Relaxed point defects in AgZn2InS4 (I-4)

Each is one defect in a periodic cell, named by the atoms that it adds and removes. Nearby atoms may have rearranged, and its site needn't be the most stable one. Unless it was free, the lattice is the bulk crystal's, which may come from another functional.

One S vacancy (Ag6In6S23Zn12, charge +2), loosely relaxed in r2SCAN+rVV10:
47
Lattice="2.7923 -8.3769 -5.5341 2.7923 8.3769 -5.5341 8.3769 -2.7923 5.5341" pbc="T T T"
Zn 5.594 -2.708 -8.242
S 9.902 -1.352 -6.97
S 6.85 1.387 -6.97
S 6.828 -4.151 -6.862
S 4.327 -1.364 -6.88
S 4.368 4.205 -6.94
Zn 5.539 -5.604 -5.554
Zn 5.656 0.019 -5.591
Ag 8.417 -2.726 -5.519
Ag 2.942 2.795 -5.468
S 6.986 -6.765 -4.168
S 4.204 -4.339 -4.162
S 12.54 -1.26 -4.172
S 9.773 1.25 -4.188
S 6.963 4.318 -4.199
S 4.214 6.836 -4.162
S 9.81 -4.256 -4.088
S 6.919 -1.26 -4.127
S 4.226 1.129 -4.107
In 5.105 3.154 -3.195
Zn 8.699 -0.396 -3.081
In 5.593 -8.339 -2.821
Zn 2.793 -5.595 -2.813
Zn 8.412 -5.582 -2.75
In 5.574 -2.851 -2.765
In 11.187 2.73 -2.778
Zn 8.331 5.606 -2.773
In 11.225 -2.735 -2.69
Zn 2.698 -0.034 -2.741
S 9.529 4.054 -1.481
S 9.641 -6.992 -1.392
S 7.153 -4.161 -1.41
S 4.071 -1.396 -1.447
S 1.498 1.378 -1.367
S 9.677 -1.366 -1.305
Ag 5.593 -5.581 -0.084
Zn 2.819 -2.733 -0.058
Ag 11.063 5.478 -0.05
Zn 8.387 -8.38 -0.04
Ag 11.157 -5.589 0.012
Zn 8.377 -2.817 -0.004
Ag 5.326 -0.255 0.313
Zn 8.711 3.116 0.376
S 9.721 -4.074 1.393
S 7.044 -1.564 1.411
S 9.833 1.498 1.451
In 8.365 -0.005 2.811

One S vacancy (Ag6In6S23Zn12, charge -2), loosely relaxed in r2SCAN+rVV10:
47
Lattice="2.7923 -8.3769 -5.5341 2.7923 8.3769 -5.5341 8.3769 -2.7923 5.5341" pbc="T T T"
Zn 5.777 -2.901 -8.253
S 7.037 -4.378 -6.99
S 4.383 -1.446 -6.993
S 6.854 1.355 -6.96
S 4.394 4.313 -6.974
S 9.865 -1.384 -6.886
Zn 5.681 -5.593 -5.59
Zn 5.527 -0.051 -5.551
Ag 2.816 -2.779 -5.537
Ag 8.344 2.804 -5.489
Ag 8.32 -2.864 -5.437
Zn 11.062 0.006 -5.448
S 4.025 1.222 -4.37
S 7.085 -6.919 -4.243
S 6.929 4.426 -4.189
S 4.213 6.879 -4.175
S 9.864 -4.424 -4.142
S 4.282 -4.348 -4.148
S 6.984 -1.165 -4.098
S 12.495 -1.248 -4.104
S 9.667 1.23 -3.998
In 5.898 2.339 -2.87
In 5.637 -8.364 -2.816
Zn 2.802 -5.577 -2.783
Zn 8.386 -5.586 -2.786
In 5.613 -2.738 -2.773
Zn 2.816 0.016 -2.823
Zn 8.34 5.559 -2.762
In 11.087 -2.801 -2.695
In 11.084 2.814 -2.744
Zn 7.956 0.375 -2.4
S 7.124 -4.172 -1.398
S 9.469 -1.332 -1.441
S 4.219 -1.218 -1.371
S 9.588 -7.027 -1.333
S 1.516 1.351 -1.346
S 9.425 3.997 -1.343
Ag 6.3 0.626 -0.364
Ag 11.086 0.119 -0.167
Zn 2.892 -2.644 -0.057
Zn 8.35 -2.727 0.032
Zn 8.207 2.31 -0.013
Ag 10.991 5.499 -0.046
S 9.698 -4.064 1.403
S 6.935 -1.493 1.42
S 9.827 1.502 1.53
In 8.376 -0.024 2.809

One S vacancy (Ag6In6S23Zn12, charge +1, atomic moments summing to 0.7 μB), relaxed in r2SCAN+rVV10:
47
Lattice="2.7923 -8.3769 -5.5341 2.7923 8.3769 -5.5341 8.3769 -2.7923 5.5341" pbc="T T T"
Zn 5.583 2.763 -8.33
Zn 5.604 -2.754 -8.213
S 9.932 -1.343 -6.959
S 4.311 -1.389 -6.904
S 6.831 1.355 -6.947
S 4.376 4.201 -6.944
S 6.819 -4.15 -6.8
Zn 5.598 -0.007 -5.571
Zn 5.558 -5.584 -5.54
Ag 2.79 -2.777 -5.479
Ag 8.426 -2.724 -5.544
Ag 2.918 2.737 -5.504
S 12.547 -1.283 -4.163
S 9.779 1.237 -4.189
S 7.11 4.364 -4.205
S 6.973 -6.773 -4.134
S 4.192 -4.35 -4.134
S 9.801 -4.251 -4.088
S 6.913 -1.281 -4.137
S 4.207 1.043 -4.096
S 4.24 6.813 -4.141
In 4.882 3.388 -3.478
Zn 8.679 -0.402 -3.103
In 5.585 -8.355 -2.796
In 5.567 -2.847 -2.758
In 11.182 2.714 -2.765
Zn 8.417 -5.586 -2.747
In 11.216 -2.745 -2.686
Zn 2.698 -0.033 -2.749
S 9.553 4.073 -1.474
S 9.656 -6.982 -1.375
S 7.159 -4.16 -1.416
S 4.062 -1.401 -1.441
S 9.651 -1.379 -1.329
S 1.503 1.379 -1.345
Ag 5.595 -5.606 -0.097
Zn 8.41 -8.383 -0.026
Zn 2.889 -2.773 -0.027
Zn 8.362 -2.812 0.004
Ag 11.101 5.451 -0.021
Ag 5.316 -0.243 0.306
Zn 8.698 3.135 0.361
S 9.689 -4.074 1.405
S 7.081 -1.497 1.403
S 9.815 1.512 1.425
Zn 5.586 -2.731 2.742
In 8.405 0.022 2.828

One S vacancy (Ag6In6S23Zn12, charge -1, atomic moments summing to 0.6 μB), loosely relaxed in r2SCAN+rVV10:
47
Lattice="2.7923 -8.3769 -5.5341 2.7923 8.3769 -5.5341 8.3769 -2.7923 5.5341" pbc="T T T"
Zn 5.605 -2.793 -8.322
Zn 5.578 2.785 -8.298
S 6.87 1.347 -6.972
S 6.804 -4.175 -6.912
S 4.331 -1.384 -6.938
S 9.882 -1.374 -6.935
S 4.377 4.262 -6.936
Zn 5.599 -5.577 -5.543
Ag 8.341 -2.786 -5.479
Zn 5.582 -0.001 -5.52
Zn 11.069 0.014 -5.489
Ag 8.348 2.794 -5.502
S 7.087 -6.915 -4.303
S 9.818 -4.429 -4.22
S 4.175 1.254 -4.187
S 4.213 6.861 -4.186
S 4.234 -4.329 -4.11
S 12.498 -1.247 -4.137
S 6.89 4.283 -4.091
S 6.992 -1.173 -4.047
S 9.689 1.222 -4.009
In 5.642 -8.356 -2.857
Zn 8.364 -5.609 -2.821
In 11.134 -2.855 -2.802
Zn 2.852 -0.015 -2.76
In 5.592 -2.755 -2.731
In 11.125 2.785 -2.732
In 5.668 2.574 -2.524
Zn 8.236 0.117 -2.431
S 9.586 -7.021 -1.369
S 7.128 -4.202 -1.4
S 9.633 -1.472 -1.378
S 1.51 1.382 -1.383
S 9.479 4.06 -1.395
S 4.215 -1.276 -1.292
Ag 6.333 0.63 -0.594
Zn 8.237 2.441 -0.154
Ag 11.052 5.529 -0.057
Ag 11.156 -5.592 -0.001
Zn 8.347 -2.791 0.046
Zn 2.885 -2.749 0.004
Ag 11.181 0.031 -0.048
S 6.91 -1.445 1.304
S 9.722 -4.056 1.442
S 9.741 1.513 1.415
Zn 5.542 -2.797 2.704
In 8.349 -0.03 2.771

One Ag vacancy (Ag5In6S24Zn12, charge -1), relaxed in r2SCAN+rVV10:
47
Lattice="2.7923 -8.3769 -5.5341 2.7923 8.3769 -5.5341 8.3769 -2.7923 5.5341" pbc="T T T"
Zn 5.619 -2.757 -8.372
In 8.329 -0.038 -8.354
Zn 5.53 2.753 -8.358
S 6.809 -4.22 -6.944
S 4.338 -1.38 -6.942
S 9.911 -1.35 -6.943
S 6.83 1.373 -6.94
S 4.348 4.21 -6.944
Zn 5.534 -5.641 -5.585
Ag 8.384 -2.803 -5.565
Zn 5.58 0.002 -5.535
Zn 11.214 -0.035 -5.491
Ag 8.375 2.775 -5.531
Zn 5.54 5.614 -5.486
S 12.645 -1.354 -4.258
S 4.114 6.931 -4.249
S 6.941 -6.838 -4.15
S 4.218 -4.347 -4.141
S 9.806 -4.33 -4.137
S 6.959 -1.257 -4.138
S 4.2 1.241 -4.116
S 9.828 1.261 -4.116
S 6.965 4.345 -4.123
Zn 8.381 -5.597 -2.784
In 5.572 -2.799 -2.766
In 11.231 -2.759 -2.827
Zn 8.385 0.009 -2.767
In 5.583 2.798 -2.765
Zn 2.735 0.032 -2.711
In 11.141 2.848 -2.697
Zn 8.419 5.541 -2.697
S 9.624 -7.019 -1.404
S 7.126 -4.174 -1.404
S 4.039 -1.432 -1.391
S 9.648 -1.436 -1.417
S 7.135 1.432 -1.389
S 1.427 1.303 -1.288
S 9.738 4.269 -1.271
Ag 11.174 -5.603 -0.016
Zn 8.382 -2.796 0
Ag 5.587 -0.016 -0.001
Ag 11.172 0.008 -0.012
Zn 8.419 2.841 -0.028
S 9.755 -4.053 1.395
S 7.009 -1.554 1.407
S 9.728 1.524 1.405
In 8.415 -0.05 2.82

One In vacancy (Ag6In5S24Zn12, charge -3), relaxed in r2SCAN+rVV10:
47
Lattice="2.7923 -8.3769 -5.5341 2.7923 8.3769 -5.5341 8.3769 -2.7923 5.5341" pbc="T T T"
In 8.363 -0.004 -8.289
Zn 5.67 -2.878 -8.211
Zn 5.581 2.791 -8.241
S 6.897 -4.33 -7.037
S 4.352 -1.366 -6.945
S 9.935 -1.372 -6.938
S 6.837 1.354 -6.892
S 4.31 4.225 -6.907
Ag 8.301 -2.876 -5.656
Zn 5.627 -5.486 -5.616
Ag 2.816 -2.782 -5.537
Zn 5.48 0.043 -5.421
Ag 2.854 2.694 -5.436
Ag 8.29 2.881 -5.438
Zn 5.677 5.533 -5.444
S 6.933 -6.847 -4.155
S 9.815 -4.338 -4.17
S 6.989 -1.279 -4.157
S 9.804 1.249 -4.15
S 4.206 -4.345 -4.105
S 12.539 -1.25 -4.119
S 4.203 6.847 -4.131
S 4.315 1.323 -4.017
S 6.848 4.271 -4.025
Zn 2.877 0.076 -2.852
Zn 8.306 5.513 -2.877
Zn 8.377 -5.586 -2.817
In 5.585 -2.755 -2.762
In 11.155 -2.819 -2.755
In 11.148 2.794 -2.753
Zn 8.291 0.074 -2.695
S 7.056 1.523 -1.531
S 9.65 -7.009 -1.419
S 7.121 -4.186 -1.407
S 4.013 -1.427 -1.398
S 9.632 -1.415 -1.405
S 1.525 1.411 -1.399
S 9.622 4.178 -1.399
Ag 5.649 0.074 -0.14
Zn 8.323 2.674 -0.099
Zn 8.377 -8.373 -0.005
Zn 8.372 -2.783 -0.006
Ag 11.166 5.571 -0.012
S 9.736 -4.045 1.401
S 6.994 -1.52 1.379
S 9.764 1.573 1.383
In 8.423 -0.002 2.72

One In vacancy (Ag6In5S24Zn12, charge -2, atomic moments summing to 0.7 μB), relaxed in r2SCAN+rVV10:
47
Lattice="2.7923 -8.3769 -5.5341 2.7923 8.3769 -5.5341 8.3769 -2.7923 5.5341" pbc="T T T"
In 8.365 0.002 -8.288
Zn 5.585 2.79 -8.254
Zn 5.646 -2.87 -8.249
S 6.886 -4.275 -7.006
S 4.346 -1.376 -6.953
S 9.93 -1.379 -6.938
S 6.842 1.369 -6.891
S 4.314 4.213 -6.906
Zn 5.622 -5.498 -5.618
Ag 8.303 -2.853 -5.617
Ag 2.803 -2.772 -5.525
Zn 5.475 0.057 -5.465
Ag 2.805 8.364 -5.532
Ag 2.888 2.685 -5.413
Ag 8.278 2.911 -5.423
Zn 5.674 5.512 -5.443
S 6.934 -6.846 -4.165
S 9.817 -4.339 -4.176
S 6.966 -1.265 -4.167
S 9.795 1.263 -4.163
S 4.204 -4.344 -4.123
S 12.543 -1.246 -4.133
S 4.211 6.836 -4.131
S 4.34 1.315 -3.992
S 6.819 4.246 -3.98
Zn 8.301 5.51 -2.875
Zn 8.375 -5.588 -2.819
In 5.574 -2.768 -2.763
In 11.164 -2.809 -2.769
Zn 2.877 0.061 -2.841
In 11.154 2.796 -2.752
Zn 8.32 0.062 -2.731
S 7.055 1.473 -1.511
S 9.649 -6.999 -1.419
S 7.118 -4.187 -1.409
S 4.016 -1.436 -1.384
S 9.649 -1.398 -1.395
S 1.53 1.41 -1.408
S 9.627 4.187 -1.4
Ag 5.653 0.047 -0.104
Zn 8.326 2.698 -0.115
Zn 8.377 -8.369 -0.016
Zn 8.373 -2.784 -0.021
S 9.734 -4.034 1.402
S 6.993 -1.528 1.372
S 9.762 1.548 1.355
In 8.41 -0.003 2.731

One interstitial S atom (Ag6In6S25Zn12, charge -2), loosely relaxed in r2SCAN+rVV10:
49
Lattice="2.7923 -8.3769 -5.5341 2.7923 8.3769 -5.5341 8.3769 -2.7923 5.5341" pbc="T T T"
Zn 5.565 -2.868 -8.417
S 9.715 -1.282 -7.317
S 6.839 -4.263 -7.029
S 4.405 4.217 -6.955
S 4.398 -1.587 -6.816
S 6.924 1.322 -6.803
Ag 8.062 -2.575 -5.785
Ag 2.963 2.626 -5.657
Zn 5.528 -5.539 -5.602
Zn 5.621 -0.11 -5.519
Zn 5.571 5.59 -5.523
Ag 8.53 2.586 -5.346
Zn 11.11 -0.736 -5.25
S 10.376 -2.998 -4.987
S 4.046 6.829 -4.329
S 6.845 -6.784 -4.178
S 6.968 4.272 -4.222
S 4.278 -4.293 -4.08
S 4.266 1.164 -4.116
S 6.972 -1.247 -3.995
S 9.878 0.978 -4.029
S 12.864 -1.399 -3.803
S 10.102 -5.551 -3.344
In 5.347 -8.336 -3.005
In 5.641 2.746 -2.793
In 11.202 -3.072 -2.713
In 5.593 -2.784 -2.663
Zn 2.719 0.05 -2.736
Zn 2.965 -5.563 -2.644
Zn 8.418 -0.04 -2.585
Zn 8.111 -5.954 -2.368
S 9.669 4.135 -1.599
S 1.452 1.6 -1.542
S 9.684 -1.581 -1.358
S 4.021 -1.366 -1.352
S 7.167 1.48 -1.332
S 7.069 -4.187 -1.25
S 9.355 -7.457 -0.968
Ag 11.032 -5.85 -0.065
Ag 5.577 0.069 0.033
Zn 8.391 -2.787 0.105
Zn 8.357 3.021 0.078
S 9.964 1.476 1.13
S 9.814 -4.096 1.377
S 7.046 -1.447 1.407
In 8.414 -5.682 2.686
Zn 5.548 -2.744 2.672
In 8.215 0.427 2.694
Ag 8.291 -2.649 5.299

One interstitial S atom (Ag6In6S25Zn12, charge -1, atomic moments summing to 0.7 μB), relaxed in r2SCAN+rVV10:
49
Lattice="2.7923 -8.3769 -5.5341 2.7923 8.3769 -5.5341 8.3769 -2.7923 5.5341" pbc="T T T"
Zn 5.596 -2.854 -8.395
In 8.302 -0.01 -8.363
Zn 5.652 2.742 -8.28
S 6.803 -4.293 -6.996
S 9.844 -1.363 -7.042
S 4.414 4.19 -6.969
S 4.408 -1.494 -6.899
S 6.866 1.333 -6.871
Ag 7.978 -2.614 -5.682
Ag 2.93 2.604 -5.719
Zn 5.534 -5.613 -5.562
Zn 5.582 -0.057 -5.532
Zn 5.578 5.585 -5.526
Ag 8.384 2.69 -5.41
Zn 11.082 -0.365 -5.31
S 10.186 -3.523 -5.039
S 4.161 6.844 -4.211
S 6.886 -6.832 -4.129
S 4.251 -4.35 -4.098
S 9.794 1.122 -4.063
S 4.26 1.22 -4.119
S 6.967 4.344 -4.13
S 12.642 -1.38 -3.978
S 6.906 -1.224 -4.013
S 10.136 -5.504 -3.314
In 11.143 -3.049 -2.797
Zn 2.73 0.079 -2.76
In 5.645 2.766 -2.756
In 5.53 -2.788 -2.69
Zn 8.387 -0.034 -2.645
Zn 8.104 -5.814 -2.417
S 9.788 4.1 -1.572
S 1.444 1.543 -1.492
S 9.652 -1.572 -1.436
S 3.994 -1.362 -1.37
S 7.034 -4.137 -1.26
S 7.149 1.421 -1.331
S 9.439 -7.251 -1.025
Ag 11.179 -5.732 -0.063
Ag 5.566 0.007 0.044
Zn 8.514 2.82 -0.041
Zn 8.384 -2.764 0.084
S 9.986 1.43 1.187
S 9.846 -4.051 1.331
S 7.044 -1.46 1.442
In 8.503 -5.659 2.642
In 8.274 0.342 2.731
Zn 5.64 -2.784 2.77
Ag 8.354 -2.732 5.41

One interstitial Ag atom (Ag7In6S24Zn12, charge +1), relaxed in r2SCAN+rVV10:
49
Lattice="2.7923 -8.3769 -5.5341 2.7923 8.3769 -5.5341 8.3769 -2.7923 5.5341" pbc="T T T"
Zn 5.548 2.784 -8.271
Zn 5.551 -2.791 -8.249
In 8.259 -0.02 -8.17
S 6.84 -4.201 -6.9
S 4.297 -1.391 -6.888
S 9.89 -1.385 -6.884
S 4.301 4.207 -6.904
S 6.758 1.386 -6.841
Zn 5.587 -5.6 -5.584
Ag 2.796 -2.826 -5.49
Ag 8.375 -2.817 -5.486
Ag 13.932 -2.813 -5.492
Zn 5.53 -0.022 -5.487
Zn 11.167 -0.023 -5.498
Ag 8.347 2.759 -5.496
Zn 5.507 5.55 -5.44
S 4.183 -4.418 -4.167
S 9.768 -4.344 -4.069
S 6.924 -1.274 -4.121
S 12.528 -1.269 -4.109
S 9.8 1.246 -4.139
S 4.18 1.26 -4.114
S 6.971 4.363 -4.133
S 4.176 6.833 -4.077
S 6.798 -6.722 -3.953
In 5.573 -2.903 -2.825
Zn 2.725 -0.024 -2.826
Zn 8.387 -0.014 -2.804
In 5.552 2.862 -2.802
Zn 8.389 -5.55 -2.654
In 11.164 -2.79 -2.727
In 11.14 2.793 -2.738
Zn 8.346 5.517 -2.658
S 3.878 -1.611 -1.514
S 7.235 1.563 -1.474
S 9.639 -7.04 -1.354
S 9.605 -1.403 -1.395
S 7.075 -4.17 -1.34
S 1.579 1.325 -1.327
S 9.615 4.119 -1.301
Ag 5.504 0.024 -1.24
Zn 8.402 -2.814 -0.061
Ag 11.154 -0.014 -0.019
Zn 8.391 2.792 0.15
S 9.713 -4.083 1.363
Ag 5.626 -0.007 1.401
S 9.766 1.494 1.453
S 7.177 -1.724 1.586
In 8.47 -0.018 2.893

One interstitial Zn atom (Ag6In6S24Zn13, charge +2), relaxed in r2SCAN+rVV10:
49
Lattice="2.7923 -8.3769 -5.5341 2.7923 8.3769 -5.5341 8.3769 -2.7923 5.5341" pbc="T T T"
Zn 5.575 -2.784 -8.299
In 8.095 0.022 -8.269
S 6.871 -4.197 -6.955
S 9.899 -1.307 -7.006
S 4.302 -1.396 -6.942
S 6.735 1.435 -6.867
S 4.328 4.235 -6.95
Zn 5.615 -5.543 -5.599
Ag 2.83 2.781 -5.583
Ag 8.339 -2.807 -5.5
Ag 13.934 -2.799 -5.529
Zn 5.516 -0.019 -5.525
Ag 8.367 2.77 -5.539
Ag 2.827 -2.758 -5.446
Zn 11.173 0.013 -5.432
S 4.25 -4.368 -4.163
S 9.821 -4.295 -4.16
S 6.963 -1.22 -4.168
S 6.937 4.31 -4.161
S 4.179 6.805 -4.174
S 12.564 -1.247 -4.142
S 4.178 1.244 -4.141
S 9.783 1.272 -4.14
S 6.928 -6.847 -4.025
Zn 8.387 -8.376 -2.952
Zn 2.77 -5.536 -2.781
In 5.596 -2.775 -2.817
In 11.185 -2.76 -2.754
Zn 2.823 -0.05 -2.792
Zn 8.368 0.013 -2.773
In 5.573 2.761 -2.791
In 11.154 2.797 -2.757
Zn 8.359 5.404 -2.755
Zn 8.401 -5.394 -2.742
S 9.668 -7.056 -1.471
S 7.076 -4.142 -1.366
S 4.056 -1.454 -1.408
S 9.628 -1.391 -1.408
S 7.118 1.42 -1.396
S 9.63 4.142 -1.351
S 1.627 1.322 -1.322
Zn 8.419 -2.797 -0.078
Ag 5.562 0 -0.1
Zn 2.796 -2.803 -0.016
Zn 8.359 2.767 0.012
S 9.704 -4.028 1.385
S 9.803 1.55 1.354
S 7.047 -1.526 1.5
In 8.665 -0.032 2.795

One interstitial In atom (Ag6In7S24Zn12, charge +3), loosely relaxed in r2SCAN+rVV10:
49
Lattice="2.7923 -8.3769 -5.5341 2.7923 8.3769 -5.5341 8.3769 -2.7923 5.5341" pbc="T T T"
Zn 5.577 -2.656 -8.3
In 8.314 0.053 -8.222
S 6.825 1.515 -6.95
S 6.812 -4.085 -6.901
S 4.338 -1.271 -6.923
S 9.904 -1.218 -6.863
S 4.398 4.366 -6.922
Zn 5.543 -5.468 -5.581
Ag 2.809 -2.673 -5.563
Zn 5.599 0.11 -5.587
Ag 2.869 2.926 -5.58
Ag 8.382 -2.706 -5.545
Ag 8.411 2.705 -5.522
Zn 5.515 5.658 -5.421
S 4.202 -4.25 -4.165
S 7.016 -1.08 -4.193
S 4.197 1.319 -4.183
S 6.955 -6.766 -4.145
S 9.811 -4.199 -4.145
S 12.552 -1.129 -4.118
S 9.819 1.363 -4.055
S 4.188 6.977 -4.135
S 6.876 4.386 -3.968
In 5.701 -2.728 -3.014
Zn 2.698 0.201 -2.866
Zn 8.545 -5.566 -2.824
Zn 2.774 -5.459 -2.768
In 11.206 -2.677 -2.757
Zn 8.435 0.05 -2.763
In 5.423 2.831 -2.726
Zn 8.306 5.688 -2.592
S 7.218 -4.124 -1.534
S 4.103 -1.284 -1.411
S 9.678 -1.294 -1.373
S 1.517 1.476 -1.366
S 7.124 1.523 -1.364
S 9.623 4.266 -1.374
S 9.632 -6.916 -1.342
Zn 8.512 -2.744 -0.078
Ag 11.111 -11.062 0.032
Ag 5.63 -2.947 -0.049
In 5.608 0.151 0.017
Zn 8.374 -8.264 0.078
Zn 8.43 2.946 0.08
S 9.747 -3.965 1.404
S 7.039 -1.355 1.446
S 9.811 1.639 1.372
In 8.391 -5.47 2.822
In 8.506 0.241 2.89

One interstitial In atom (Ag6In7S24Zn12, charge +1), loosely relaxed in r2SCAN+rVV10:
49
Lattice="2.7923 -8.3769 -5.5341 2.7923 8.3769 -5.5341 8.3769 -2.7923 5.5341" pbc="T T T"
Zn 5.665 -2.687 -8.314
S 4.388 -1.307 -6.956
S 6.875 -4.117 -6.91
S 9.946 -1.303 -6.918
S 6.854 1.429 -6.915
S 4.307 4.203 -6.927
Zn 5.515 -5.467 -5.634
Ag 2.908 -2.756 -5.623
Zn 5.513 5.602 -5.566
Ag 2.862 -8.268 -5.53
Ag 8.47 -2.777 -5.518
Zn 5.621 0.044 -5.544
Zn 11.166 0.049 -5.463
Ag 8.364 2.825 -5.494
S 4.18 -4.313 -4.156
S 6.989 -1.228 -4.175
S 4.22 1.271 -4.166
S 4.263 6.929 -4.162
S 6.822 -6.629 -4.082
S 9.831 -4.324 -4.096
S 12.556 -1.214 -4.133
S 9.787 1.303 -4.11
S 6.916 4.383 -4.139
In 5.563 -2.747 -2.883
Zn 2.792 -5.554 -2.757
In 11.2 -2.734 -2.755
Zn 8.392 -0.007 -2.791
Zn 2.694 0.186 -2.827
In 5.493 2.86 -2.816
In 5.59 -8.333 -2.731
Zn 8.349 -5.437 -2.632
Zn 8.29 5.464 -2.593
S 3.931 -1.394 -1.521
S 1.475 1.561 -1.453
S 7.202 1.588 -1.55
S 7.045 -4.063 -1.357
S 9.608 -1.41 -1.389
S 9.559 -6.885 -1.261
S 9.716 4.194 -1.3
Zn 8.518 -2.892 -0.005
Ag 11.155 -0.02 -0.025
Ag 5.539 -1.617 0.148
Zn 8.532 2.847 0.062
In 6.339 0.909 0.76
S 9.879 -4.103 1.402
S 9.908 1.6 1.412
S 7.262 -1.948 1.709
In 8.302 0.22 2.748
In 8.397 -5.542 2.773

One interstitial In atom (Ag6In7S24Zn12, charge +2, atomic moments summing to 0.7 μB), loosely relaxed in r2SCAN+rVV10:
49
Lattice="2.7923 -8.3769 -5.5341 2.7923 8.3769 -5.5341 8.3769 -2.7923 5.5341" pbc="T T T"
Zn 5.601 -2.653 -8.296
S 6.833 -4.089 -6.9
S 4.342 -1.263 -6.935
S 9.919 -1.231 -6.879
S 6.846 1.512 -6.935
S 4.349 4.32 -6.92
Zn 5.595 0.114 -5.578
Zn 5.616 -5.488 -5.544
Ag 2.85 -2.677 -5.535
Ag 8.389 -2.693 -5.54
Zn 5.511 5.685 -5.492
S 7.024 -6.79 -4.157
S 4.219 -4.282 -4.169
S 6.99 -1.1 -4.183
S 4.194 1.345 -4.198
S 9.812 -4.211 -4.146
S 12.551 -1.133 -4.125
S 9.794 1.364 -4.08
S 4.21 6.98 -4.125
S 6.881 4.429 -3.998
In 5.619 -2.698 -2.959
Zn 2.659 0.207 -2.915
Zn 8.534 -5.562 -2.811
Zn 2.781 -5.467 -2.764
In 11.192 -2.673 -2.761
Zn 8.393 0.074 -2.765
In 5.563 -8.294 -2.707
In 5.458 2.837 -2.737
Zn 8.364 5.685 -2.612
S 3.903 -1.299 -1.571
S 7.198 -4.119 -1.531
S 9.639 -1.304 -1.394
S 9.639 4.243 -1.356
S 9.639 -6.891 -1.319
S 1.587 1.474 -1.326
S 7.089 1.508 -1.35
Ag 5.636 -2.796 -0.063
Zn 8.464 -2.735 -0.06
Ag 11.135 -11.061 0.019
Ag 5.613 -5.569 0.018
In 5.614 -0.014 0.004
Ag 11.169 0.125 -0.029
Zn 8.372 -8.26 0.065
Zn 8.411 2.913 0.065
S 9.728 -3.988 1.36
S 9.798 1.658 1.408
S 7.199 -1.408 1.611
In 8.387 -5.479 2.802
In 8.541 0.238 2.966

S in place of one Ag atom (Ag5In6S25Zn12, charge +1), loosely relaxed in r2SCAN+rVV10:
48
Lattice="2.7923 -8.3769 -5.5341 2.7923 8.3769 -5.5341 8.3769 -2.7923 5.5341" pbc="T T T"
Zn 5.554 -2.869 -8.314
In 8.321 -0.026 -8.328
S 4.343 -1.363 -6.999
S 9.913 -1.408 -7.006
S 6.839 -4.246 -6.943
S 6.803 1.352 -6.931
S 4.293 4.179 -6.932
Ag 8.361 -2.77 -5.575
Ag 2.81 -2.726 -5.555
Zn 5.515 0.012 -5.519
Zn 5.609 5.468 -5.542
Zn 5.648 -5.478 -5.423
S 3.178 -7.804 -5.128
S 9.79 -4.355 -4.229
S 6.94 -1.236 -4.178
S 12.624 -1.111 -4.245
S 6.978 4.219 -4.168
S 6.944 -6.846 -4.121
S 4.219 -4.236 -4.12
S 4.128 1.218 -4.07
S 9.851 1.183 -4.149
S 4.256 6.684 -4.128
In 11.175 -2.857 -2.865
Zn 8.348 -5.525 -2.801
Zn 8.379 -0.026 -2.803
In 5.594 2.734 -2.753
Zn 8.374 5.462 -2.77
Zn 2.878 -5.485 -2.71
In 5.595 -2.715 -2.735
Zn 2.757 -0.114 -2.741
In 11.12 2.794 -2.74
S 9.684 -1.458 -1.479
S 9.619 -6.914 -1.41
S 7.103 -4.152 -1.408
S 7.123 1.339 -1.399
S 9.65 4.158 -1.358
S 4.015 -1.426 -1.33
S 1.422 1.533 -1.242
Zn 8.307 -8.336 -0.174
Zn 8.41 -2.8 -0.054
Zn 8.399 2.747 -0.069
Ag 5.649 -5.678 -0.036
Ag 11.156 -0.055 -0.014
Ag 5.578 -0.013 0.04
S 9.714 -4.056 1.403
S 6.983 -1.62 1.367
S 9.719 1.466 1.393
In 8.198 0.035 2.682

S in place of one Ag atom (Ag5In6S25Zn12, charge +2, atomic moments summing to 0.7 μB), loosely relaxed in r2SCAN+rVV10:
48
Lattice="2.7923 -8.3769 -5.5341 2.7923 8.3769 -5.5341 8.3769 -2.7923 5.5341" pbc="T T T"
Zn 5.58 -2.859 -8.3
In 8.354 -0.09 -8.334
S 4.369 -1.361 -6.979
S 9.918 -1.436 -6.963
S 6.853 1.332 -6.965
S 6.785 -4.31 -6.937
S 4.345 4.152 -6.919
Ag 8.304 -2.809 -5.604
Zn 5.577 0.019 -5.536
Zn 5.63 5.477 -5.51
S 2.797 -7.852 -5.425
Zn 5.618 -5.481 -5.352
S 12.612 -1.087 -4.276
S 9.776 -4.339 -4.223
S 6.963 -1.243 -4.175
S 6.934 -6.862 -4.111
S 4.216 -4.19 -4.099
S 4.178 1.233 -4.114
S 9.838 1.216 -4.132
S 6.995 4.219 -4.142
S 4.241 6.689 -4.141
Zn 2.966 -0.276 -2.908
Zn 8.319 -5.512 -2.806
In 11.15 -2.898 -2.798
Zn 8.385 -0.028 -2.806
Zn 8.376 5.496 -2.772
Zn 2.941 -5.496 -2.706
In 5.645 -2.717 -2.709
In 5.604 2.736 -2.736
In 11.201 2.751 -2.747
S 9.695 -1.436 -1.468
S 9.59 -6.875 -1.401
S 7.128 -4.142 -1.374
S 7.16 1.36 -1.396
S 9.624 4.087 -1.385
S 4.065 -1.423 -1.302
S 1.271 1.579 -1.141
Zn 8.258 -8.279 -0.184
Ag 5.632 -5.664 -0.053
Ag 11.183 -5.502 -0.033
Zn 8.408 -2.749 -0.038
Ag 5.608 0.034 0.037
Ag 11.157 -0.037 -0.013
Zn 8.385 2.726 0.013
S 9.71 -4.037 1.402
S 6.985 -1.591 1.393
S 9.744 1.467 1.409
In 8.172 0.097 2.686
